Relaxed surfaces of MgPbB2O6 (R-3)

Miller indices refer to the conventional cell with roughly a = 4.8 Å, c = 15.3 Å. A slab's termination, or an adsorbate's site, needn't be the most stable one. Unless it was free, the lattice is the bulk crystal's, which may come from another functional.

A (10-14) slab (8 B, 4 Mg, 24 O and 4 Pb atoms), relaxed in r2SCAN+rVV10:
40
Lattice="4.7894 0 0 0 7.4911 0 0 0 24.4831" pbc="T T F"
O 0.732 1.616 7.168
O 3.97 5.386 7.288
O 3.463 2.564 7.934
O 1.337 6.223 7.898
B 4.716 6.246 7.938
B 0.057 2.517 7.953
Pb 2.346 0.65 8.138
Mg 2.467 4.448 8.101
O 0.774 3.384 8.771
O 4.176 7.245 8.808
O 3.03 4.713 10.045
O 1.639 0.982 10.142
O 3.761 1.812 10.804
Pb 0.02 3.726 10.806
Mg 4.764 7.467 10.83
B 2.389 1.859 10.887
B 2.39 5.618 10.862
O 1.014 5.665 10.854
O 3.116 6.488 11.634
O 1.766 2.775 11.695
O 0.629 0.287 12.788
O 4.068 4.065 12.849
B 0.006 1.203 13.596
B 0.004 4.935 13.622
O 1.38 4.889 13.629
O 3.423 1.25 13.679
Mg 2.421 3.086 13.653
Pb 2.375 6.828 13.678
O 0.755 2.08 14.341
O 4.154 5.84 14.439
O 3.008 3.308 15.675
O 1.62 7.169 15.712
Pb 0.048 2.412 16.345
Mg 4.718 6.106 16.383
B 2.338 0.546 16.53
O 3.721 0.498 16.549
B 2.468 4.307 16.545
O 1.058 4.33 16.585
O 3.214 5.167 17.195
O 1.663 1.447 17.315

A (10-14) slab (12 B, 6 Mg, 36 O and 6 Pb atoms), relaxed in r2SCAN+rVV10 with the first 20 atoms held:
60
Lattice="4.7894 0 0 0 7.4911 0 0 0 30.0786" pbc="T T F"
O 0.636 0.3 12.806
O 4.052 4.067 12.87
B 0 1.197 13.632
Mg 2.395 3.062 13.64
B 0 4.927 13.649
O 1.374 4.88 13.613
Pb 2.395 6.808 13.64
O 3.415 1.244 13.668
O 0.738 2.058 14.411
O 4.153 5.824 14.475
O 3.031 3.363 15.603
O 1.657 7.129 15.668
B 2.395 0.498 16.446
O 3.769 0.451 16.411
Pb 0 2.379 16.438
B 2.395 4.259 16.43
Mg 0 6.124 16.438
O 1.02 4.306 16.465
O 3.133 5.12 17.209
O 1.758 1.395 17.273
O 0.727 1.618 7.176
O 3.963 5.383 7.292
O 3.456 2.561 7.936
O 1.331 6.22 7.899
B 4.711 6.242 7.942
B 0.05 2.517 7.962
Pb 2.342 0.647 8.138
Mg 2.458 4.441 8.099
O 0.764 3.383 8.785
O 4.171 7.242 8.812
O 3.02 4.701 10.041
O 1.638 0.978 10.143
O 3.756 1.816 10.804
Pb 0.01 3.732 10.824
B 2.387 5.614 10.848
Mg 4.768 7.479 10.835
B 2.384 1.858 10.887
O 1.013 5.671 10.853
O 3.126 6.483 11.613
O 1.756 2.769 11.698
O 0.639 6.417 18.381
O 4.058 2.704 18.466
Mg 2.417 1.708 19.243
O 1.382 3.516 19.225
B 0.007 3.572 19.231
B 0.011 7.329 19.191
Pb 2.384 5.455 19.255
O 3.429 7.37 19.274
O 0.757 0.717 19.935
O 4.164 4.486 20.038
O 3.013 1.944 21.267
O 1.631 5.804 21.294
Pb 0.053 1.048 21.941
Mg 4.726 4.746 21.98
B 2.474 2.945 22.137
O 3.728 6.625 22.143
B 2.345 6.669 22.117
O 1.063 2.966 22.179
O 3.221 3.803 22.787
O 1.668 0.077 22.903
